Relaxed structures from a DFT study of the gas-phase reaction RuCp2 + Si(OH)3(Si(OH)3) → Ru(Si(OH)3)Cp + Si(OH)3(cyclo[CHCHCHCHCH]); second reactant: a molecular model of an oxygen vacancy, surface modeled: silica

They can include metastable forms and fragments. Learned potentials proposed many of the starting structures.

A free molecule (5 C, 8 H, 3 O, 1 Ru and 1 Si atoms, singlet), relaxed in ωB97X-D3(BJ):
18
pbc="F F F"
Ru -0.042 -0.659 0.132
C 1.242 0.853 0.759
H 1.434 1.771 0.204
C 2.047 -0.35 0.721
H 2.913 -0.516 0.081
C 1.494 -1.281 1.623
H 1.852 -2.295 1.8
C 0.327 -0.677 2.232
H -0.314 -1.144 2.98
C 0.207 0.659 1.747
H -0.536 1.392 2.056
O -2.95 -0.014 -2.015
H -3.409 -0.765 -1.627
Si -1.461 0.326 -1.367
O -1.142 1.814 -2.016
H -1.805 2.126 -2.641
O -0.277 -0.788 -2.048
H 0.421 -0.451 -2.62

A free molecule (5 C, 8 H, 3 O and 1 Si atoms, singlet), relaxed in ωB97X-D3(BJ):
17
pbc="F F F"
O -0.849 -2.011 1.495
H -1.475 -2.741 1.531
Si -1.053 -0.911 0.299
O -2.649 -0.533 0.239
H -2.986 -0.29 -0.629
O -0.656 -1.457 -1.197
H 0.265 -1.324 -1.449
C 0.048 0.53 0.797
H -0.262 0.811 1.816
C -0.076 1.577 -0.257
H -0.971 2.181 -0.417
C 1.06 1.591 -1.001
H 1.247 2.216 -1.877
C 2.007 0.627 -0.443
H 3.007 0.433 -0.837
C 1.447 0.031 0.644
H 1.896 -0.729 1.285

The reactants' complex (10 C, 16 H, 6 O, 1 Ru and 2 Si atoms, singlet), relaxed in ωB97X-D3(BJ):
35
pbc="F F F"
Ru -0.623 1.095 1.117
C -2.165 0.428 -0.288
H -2.557 -0.582 -0.402
C -2.684 1.455 0.561
H -3.525 1.354 1.247
C -1.914 2.643 0.345
H -2.063 3.601 0.841
C -0.914 2.349 -0.635
H -0.178 3.048 -1.03
C -1.073 0.982 -1.029
H -0.521 0.477 -1.82
C 0.378 1.926 2.842
H 0.333 2.979 3.115
C 1.359 1.317 1.998
H 2.205 1.816 1.527
C 1.054 -0.079 1.905
H 1.634 -0.825 1.365
C -0.117 -0.332 2.689
H -0.583 -1.304 2.844
C -0.534 0.908 3.268
H -1.393 1.051 3.923
O 3.363 -1.773 -2.154
H 3.322 -2.7 -2.414
Si 1.908 -1.031 -1.982
O 2.239 0.256 -1.025
H 1.48 0.644 -0.562
O 1.295 -0.54 -3.446
H 1.839 0.047 -3.983
Si 0.209 -2.479 -1.317
O 0.849 -3.977 -1.558
H 0.334 -4.739 -1.274
O -0.312 -2.417 0.234
H -0.645 -1.552 0.524
O -1.107 -2.182 -2.269
H -0.893 -1.865 -3.155

An intermediate (10 C, 16 H, 6 O, 1 Ru and 2 Si atoms, singlet), relaxed in ωB97X-D3(BJ):
35
pbc="F F F"
Ru 0.085 0.124 -0.366
C 2.547 -0.638 -1.628
H 2.781 -1.007 -2.628
C 1.76 -1.382 -0.617
H 1.521 -2.444 -0.683
C 1.842 -0.647 0.601
H 1.67 -1.022 1.604
C 2.202 0.677 0.221
H 2.368 1.495 0.922
C 2.812 0.594 -1.126
H 3.304 1.423 -1.638
C -0.192 0.364 -2.686
H 0.4 -0.158 -3.435
C -1.345 -0.173 -2.008
H -1.821 -1.13 -2.213
C -1.833 0.832 -1.118
H -2.718 0.762 -0.494
C -0.909 1.922 -1.148
H -0.994 2.849 -0.583
C 0.072 1.636 -2.164
H 0.909 2.279 -2.432
O -0.318 -2.142 2.082
H -0.631 -2.992 2.409
Si -1.025 -1.672 0.628
O -0.999 -3.031 -0.336
H -1.85 -3.48 -0.375
O -2.65 -1.485 0.89
H -2.838 -0.662 1.37
Si -0.45 1.054 1.709
O 0.221 0.419 3.082
H 0.108 -0.544 3.125
O -2.123 1.079 1.906
H -2.411 1.604 2.661
O 0.029 2.647 1.82
H 0.475 2.847 2.649
